Relaxed structures from a DFT study of a free-standing 0.93 nm diameter [10-10] nanowire of Co (P63/mmc); 28 atoms per repeat

They can include metastable forms, forms that only their symmetry keeps from distorting, and reference structures, such as a clean host or a free molecule. Many lattices were held, and may come from another functional.

A wire (28 Co atoms, net moment 48.5 μB), relaxed in PBEsol:
28
Lattice="4.2504 0 0 0 19.8 0 0 -9.9 17.1473" pbc="T F F"
Co 2.83 4.366 5.643
Co 0.704 5.534 5.643
Co 2.817 2.028 5.683
Co 0.717 3.104 5.668
Co 2.842 6.796 5.669
Co 0.692 7.872 5.684
Co 3.556 0.815 7.612
Co 1.412 1.879 7.584
Co 3.543 3.15 7.573
Co 1.421 4.327 7.566
Co 3.546 5.573 7.566
Co 1.418 6.75 7.573
Co 3.537 8.021 7.584
Co 1.431 9.085 7.612
Co 0.694 0.815 9.535
Co 2.819 9.085 9.535
Co 2.838 1.879 9.564
Co 0.707 3.15 9.574
Co 2.83 4.327 9.581
Co 0.705 5.573 9.581
Co 2.832 6.75 9.575
Co 0.713 8.021 9.564
Co 1.433 2.028 11.464
Co 3.533 3.104 11.479
Co 1.421 4.366 11.504
Co 3.546 5.534 11.504
Co 1.408 6.796 11.479
Co 3.558 7.872 11.464
